Relaxed structures: amorphous Fe60Co30Y10

A learned potential made each cell by melting and quenching, and DFT then relaxed it at 0 K.

A cell of the glass, with its volume free (30 Co, 60 Fe and 10 Y atoms), relaxed in r2SCAN:
100
Lattice="11.0453 0 0 0 11.0453 0 0 0 11.0453" pbc="T T T"
Co 1.384 0.459 0.03
Fe 3.949 3.546 0.071
Fe 11.01 9.434 0.242
Fe 10.404 2.451 0.547
Fe 7.506 7.879 0.529
Fe 6.018 1.628 0.616
Co 5.204 8.265 0.597
Co 6.706 10.257 0.599
Fe 9.909 7.22 0.781
Y 2.34 8.243 0.803
Fe 8.526 0.858 0.871
Co 7.921 5.384 0.91
Fe 1.516 3.784 1.048
Fe 3.38 1.497 1.145
Fe 5.973 4.032 1.473
Co 0.775 6.066 1.511
Co 10.65 0.14 1.746
Y 3.599 5.609 1.83
Fe 9.868 4.62 1.981
Fe 8.877 9.495 1.986
Fe 1.954 10.486 2.09
Fe 4.739 10.582 2.116
Fe 6.108 6.511 2.156
Fe 1.25 1.759 2.313
Fe 7.967 2.824 2.32
Fe 8.503 6.985 2.698
Fe 6.632 8.902 2.707
Fe 7.03 0.433 2.788
Co 0.131 8.809 2.794
Fe 5.319 2.115 2.921
Fe 4.296 8.174 2.859
Co 10.171 2.28 2.982
Fe 3.166 3.251 2.974
Fe 0.942 4.367 3.424
Fe 3.195 0.843 3.546
Co 7.507 4.896 3.463
Co 10.663 6.559 3.459
Fe 9.329 0.186 3.743
Fe 1.942 6.945 3.686
Co 5.341 4.397 4.076
Fe 9.628 4.244 4.325
Fe 2.765 9.462 4.333
Co 6.666 7.118 4.369
Fe 9.188 8.636 4.371
Fe 0.715 10.988 4.432
Fe 4.397 6.479 4.517
Co 5.201 0.205 4.619
Co 7.402 10.053 4.628
Fe 1.675 2.36 4.781
Fe 5.185 8.924 4.928
Co 2.639 4.749 4.992
Co 4.277 2.573 5.101
Co 8.887 6.283 5.105
Fe 0.43 8.355 5.182
Fe 10.316 1.962 5.302
Y 7.416 2.186 5.349
Fe 0.478 5.907 5.691
Co 2.931 0.572 5.795
Fe 2.765 7.413 6.042
Fe 6.903 5.303 6.088
Fe 7.582 8.124 6.267
Fe 0.628 3.636 6.533
Fe 4.283 5.189 6.603
Fe 9.424 4.488 6.733
Fe 1.667 9.791 6.655
Co 6.365 10.196 6.668
Fe 5.363 7.4 6.751
Y 9.603 10.338 6.819
Fe 9.773 7.321 6.93
Fe 0.885 1.153 6.952
Fe 3.02 2.9 7.031
Fe 4.062 9.686 6.95
Fe 4.916 0.979 7.06
Fe 5.543 3.276 7.42
Co 9.77 2.026 7.54
Fe 2.078 5.321 7.546
Fe 0.891 7.74 7.615
Co 7.685 3.705 8.054
Co 2.737 0.443 8.201
Co 10.988 5.449 8.345
Co 5.895 5.664 8.292
Y 3.486 7.418 8.895
Y 7.342 1.12 9
Co 3.881 4.512 8.957
Y 6.72 8.762 8.958
Co 10.133 8.627 9.079
Fe 1.164 9.896 9.116
Fe 4.366 2.145 9.212
Co 9.719 3.442 9.191
Y 8.453 6.093 9.263
Y 1.406 2.772 9.393
Fe 10.282 0.583 9.776
Fe 6.137 3.796 9.953
Fe 0.544 7.071 9.979
Y 4.194 10.617 10.229
Co 2.167 5.359 10.416
Co 8.82 9.833 10.634
Fe 5.667 6.117 10.702
Fe 10.621 4.871 10.805
Co 8.223 3.286 10.952

A cell of the glass, with its volume free (30 Co, 60 Fe and 10 Y atoms), relaxed in r2SCAN:
100
Lattice="11.0616 0 0 0 11.0616 0 0 0 11.0616" pbc="T T T"
Y 10.942 6.541 0.166
Y 7.835 8.513 0.369
Fe 1.212 2.111 0.461
Fe 5.491 2.054 0.627
Fe 10.111 3.997 0.791
Fe 10.95 9.421 0.827
Fe 4.507 7.532 1.064
Fe 2.181 8.447 1.065
Co 2.294 10.774 1.142
Co 7.404 0.733 1.179
Co 1.81 4.29 1.224
Y 5.019 10.299 1.239
Fe 9.491 1.779 1.251
Fe 6.307 6.12 1.433
Co 4.288 4.665 1.64
Fe 7.045 3.715 1.731
Fe 0.279 0.434 1.999
Co 8.636 6.038 2.088
Co 2.607 6.332 2.101
Co 9.025 10.391 2.17
Co 9.93 7.914 2.42
Y 3.298 1.922 2.687
Fe 0.267 2.769 2.671
Co 9.013 3.78 2.954
Co 1.104 8.048 3.043
Fe 6.426 1.783 3.076
Fe 3.537 8.391 3.225
Fe 5.973 8.293 3.253
Y 0.151 5.458 3.402
Fe 2.084 10.304 3.486
Fe 7.066 10.6 3.464
Fe 9.134 1.385 3.641
Co 6.908 5.485 3.62
Fe 4.731 6.266 3.616
Fe 10.735 9.831 3.636
Fe 2.936 4.556 3.735
Fe 8.303 8.414 3.914
Fe 5.257 3.758 4.165
Fe 4.528 10.31 4.206
Co 0.386 0.957 4.413
Co 1.522 2.947 4.621
Fe 7.547 3.307 4.711
Fe 2.427 6.793 4.698
Fe 8.671 5.637 5.011
Co 9.122 10.519 4.993
Co 10.243 3.332 5.083
Fe 5.247 1.323 5.244
Fe 2.782 0.627 5.471
Fe 6.762 7.236 5.558
Y 10.728 7.812 5.618
Fe 4.531 8.017 5.606
Co 6.673 9.696 5.575
Fe 7.621 1.109 5.76
Fe 3.551 3.06 5.813
Fe 2.411 9.174 5.766
Fe 4.13 5.41 5.922
Fe 1.589 4.764 6.018
Co 6.455 4.988 6.245
Fe 0.438 10.551 6.225
Fe 9.906 1.412 6.353
Fe 10.386 5.204 6.563
Fe 4.485 10.417 6.629
Co 1.358 1.899 6.711
Co 6.21 2.783 6.897
Fe 8.537 3.738 6.923
Co 2.512 6.731 7.109
Co 6.313 0.489 7.55
Fe 5.327 6.609 7.742
Y 8.708 10.033 7.746
Fe 3.899 1.732 7.822
Fe 10.944 3.232 7.811
Fe 6.087 8.903 7.76
Fe 3.626 8.579 7.983
Fe 2.38 10.838 8.003
Co 2.425 3.936 8.06
Y 8.348 6.628 8.106
Fe 4.757 4.222 8.267
Fe 10.939 0.593 8.351
Fe 8.429 1.801 8.42
Fe 0.702 5.653 8.4
Y 0.702 8.648 8.724
Co 7.112 4.226 8.767
Co 1.679 1.974 9.12
Fe 4.799 10.705 9.105
Fe 5.815 2.143 9.307
Fe 9.534 4.336 9.323
Co 5.251 8.478 9.929
Co 6.986 0.113 9.997
Fe 10.344 2.174 10.046
Y 3.173 6.183 10.017
Co 6.104 6.389 9.987
Co 0.935 4.052 10.068
Fe 3.07 9.453 10.191
Co 3.426 3.325 10.384
Co 0.91 11.026 10.357
Fe 9.403 0.022 10.512
Fe 3.36 0.99 10.46
Fe 7.859 2.664 10.658
Fe 5.632 4.272 10.749
Fe 8.04 5.237 10.951

A cell of the glass, with its volume free (30 Co, 60 Fe and 10 Y atoms), relaxed in r2SCAN:
100
Lattice="11.0297 0 0 0 11.0297 0 0 0 11.0297" pbc="T T T"
Y 5.921 10.765 0.059
Fe 3.467 1.548 0.267
Y 6.638 7.377 0.303
Fe 4.028 6.217 0.454
Fe 10.441 10.421 0.522
Co 1.341 3.04 0.729
Fe 3.572 3.867 0.846
Fe 4.139 8.575 1.113
Fe 8.502 0.646 1.198
Co 10.952 8.114 1.186
Fe 1.572 0.399 1.28
Fe 7.38 2.665 1.322
Co 10.168 4.04 1.423
Fe 5.874 4.626 1.503
Co 9.221 6.577 1.498
Fe 1.965 9.129 1.769
Fe 8.309 9.342 1.763
Fe 5.027 2.112 1.95
Co 10.776 1.537 2.124
Co 4.061 10.867 2.129
Y 1.77 6.029 2.205
Co 8.153 4.76 2.618
Fe 4.838 6.816 2.618
Co 5.95 9.102 2.608
Fe 2.578 2.141 2.701
Fe 6.72 0.472 2.867
Co 7.393 7.198 2.866
Fe 0.119 9.993 2.939
Fe 0.662 3.505 3.215
Fe 4.071 4.179 3.223
Fe 8.977 2.606 3.265
Co 9.167 10.999 3.328
Fe 9.742 8.023 3.441
Fe 6.487 2.995 3.585
Co 10.178 5.56 3.586
Fe 3.516 8.529 3.69
Fe 2.419 10.723 3.731
Fe 6.17 5.402 3.884
Co 1.108 8.051 3.991
Fe 0.237 1.067 4.37
Fe 4.417 1.712 4.388
Fe 7.698 9.328 4.402
Fe 5.159 10.42 4.406
Fe 8.201 6.429 4.841
Fe 5.787 7.85 4.838
Fe 3.91 6.2 4.929
Fe 2.466 3.46 5.001
Co 1.557 5.575 4.975
Fe 9.974 9.901 5.295
Co 5.096 3.77 5.358
Fe 7.767 4.119 5.364
Y 7.637 1.089 5.534
Fe 2.355 1.017 5.677
Y 10.585 3.706 5.736
Fe 1.321 9.691 5.696
Fe 3.65 9.451 6.069
Fe 6.161 5.796 6.263
Y 10.526 7.124 6.252
Co 2.325 7.195 6.543
Fe 6.215 9.75 6.521
Fe 11.013 0.566 6.714
Co 4.77 0.668 6.663
Fe 7.613 7.817 6.834
Fe 3.497 2.711 6.998
Co 3.991 5.089 7.083
Co 8.321 5.448 7.334
Fe 4.82 7.632 7.292
Fe 1.621 4.838 7.53
Fe 8.9 10.106 7.509
Co 0.257 9.277 7.732
Co 1.364 2.275 7.818
Y 6.179 3.327 7.892
Fe 2.254 10.998 7.962
Y 9.306 2.3 8.188
Fe 6.784 0.38 8.337
Co 10.362 5.232 8.392
Fe 2.588 8.668 8.36
Fe 4.637 9.988 8.403
Fe 6.476 6.44 8.608
Co 3.289 6.324 8.85
Fe 0.915 6.921 8.837
Co 6.761 8.939 8.751
Fe 4.124 1.229 9.011
Co 10.646 0.108 9.074
Fe 3.187 3.428 9.379
Y 9.393 8.021 9.57
Fe 0.36 3.672 9.711
Co 4.502 8.101 9.797
Co 5.034 5.007 9.881
Co 8.528 10.734 9.912
Fe 1.444 1.292 9.983
Co 0.978 9.527 10.064
Co 7.581 1.836 10.17
Y 8.276 4.623 10.377
Fe 2.033 5.213 10.4
Fe 3.113 10.232 10.496
Fe 5.537 2.825 10.632
Fe 2.148 7.696 10.782
Fe 10.053 1.979 10.971
Co 10.909 5.823 11.018

A cell of the glass, with its volume free (30 Co, 60 Fe and 10 Y atoms), relaxed in r2SCAN:
100
Lattice="11.0243 0 0 0 11.0243 0 0 0 11.0243" pbc="T T T"
Co 4.88 8.472 0.053
Y 0.411 7.54 0.189
Co 10.466 3.076 0.255
Fe 2.438 0.535 0.424
Co 7.314 5.529 0.658
Y 9.073 9.977 0.872
Co 0.194 0.901 0.969
Fe 1.733 2.906 0.968
Fe 4.965 6.047 1.036
Fe 6.884 7.811 1.048
Co 2.507 5.473 1.182
Fe 6.272 10.096 1.251
Fe 2.956 7.726 1.532
Fe 0.266 4.899 1.588
Co 3.789 10.059 1.633
Fe 8.736 1.699 1.716
Fe 3.98 3.799 1.674
Y 5.521 1.577 1.808
Fe 1.22 9.765 1.789
Co 8.768 4.033 2.181
Fe 6.31 4.284 2.521
Y 9.228 6.943 2.489
Co 5.059 8.132 2.543
Fe 10.95 2.596 2.613
Fe 1.113 6.654 3.128
Fe 10.365 0.297 3.171
Co 1.946 3.824 3.228
Co 6.619 6.463 3.255
Co 7.197 8.868 3.33
Fe 5.199 10.211 3.545
Fe 7.696 0.329 3.65
Y 2.462 0.851 3.613
Fe 2.878 8.846 3.726
Co 10.583 4.572 3.783
Y 3.819 5.875 3.781
Co 0.452 9.136 3.997
Co 4.629 3.225 4.08
Co 6.977 2.779 4.301
Fe 9.198 9.434 4.35
Fe 9.246 2.32 4.469
Fe 8.285 4.965 4.49
Fe 5.434 1.094 4.999
Fe 0.574 2.462 5.037
Fe 10.309 6.541 5.026
Fe 1.384 4.949 5.251
Fe 8.074 7.522 5.313
Fe 5.757 7.598 5.277
Fe 6.01 4.783 5.424
Fe 10.745 0.069 5.528
Fe 1.396 7.459 5.467
Fe 6.722 9.899 5.561
Fe 2.999 2.97 5.748
Co 4.334 10.056 5.676
Fe 3.533 7.963 5.835
Fe 1.905 9.919 5.993
Fe 10.095 4.111 6.055
Fe 7.694 1.286 6.191
Co 5.435 2.722 6.649
Co 7.87 3.682 6.618
Co 8.819 10.194 6.596
Fe 10.2 8.304 6.688
Fe 1.544 1.202 6.899
Fe 8.742 5.928 7.021
Fe 3.922 0.751 7.155
Fe 9.965 1.797 7.235
Co 0.272 5.866 7.153
Fe 1.043 3.519 7.307
Y 3.531 5.556 7.268
Co 6.435 6.324 7.27
Fe 6.241 0.184 7.777
Fe 7.706 8.288 7.835
Co 11.011 10.729 7.919
Y 4.774 8.808 8.186
Fe 3.193 2.855 8.253
Co 5.779 4.25 8.314
Y 1.536 8.227 8.268
Fe 7.622 2.441 8.572
Fe 9.833 3.855 8.672
Co 8.369 10.959 8.706
Co 2.445 0.08 8.896
Fe 10.019 6.668 8.856
Fe 5.278 1.978 9.143
Co 9.695 9.061 9.063
Co 7.807 5.095 9.163
Fe 0.977 1.904 9.467
Fe 5.921 6.487 9.722
Y 1.288 4.819 9.753
Fe 9.662 1.31 9.948
Co 6.96 9.371 9.941
Fe 4.038 4.715 10.032
Co 3.324 6.952 10.249
Fe 0.507 10.366 10.209
Fe 8.328 7.367 10.306
Fe 4.737 10.875 10.326
Fe 7.134 0.906 10.479
Fe 3.516 2.406 10.583
Fe 2.711 9.289 10.602
Fe 5.975 3.758 10.819
Co 8.195 3.155 10.872
Fe 9.519 5.219 10.89
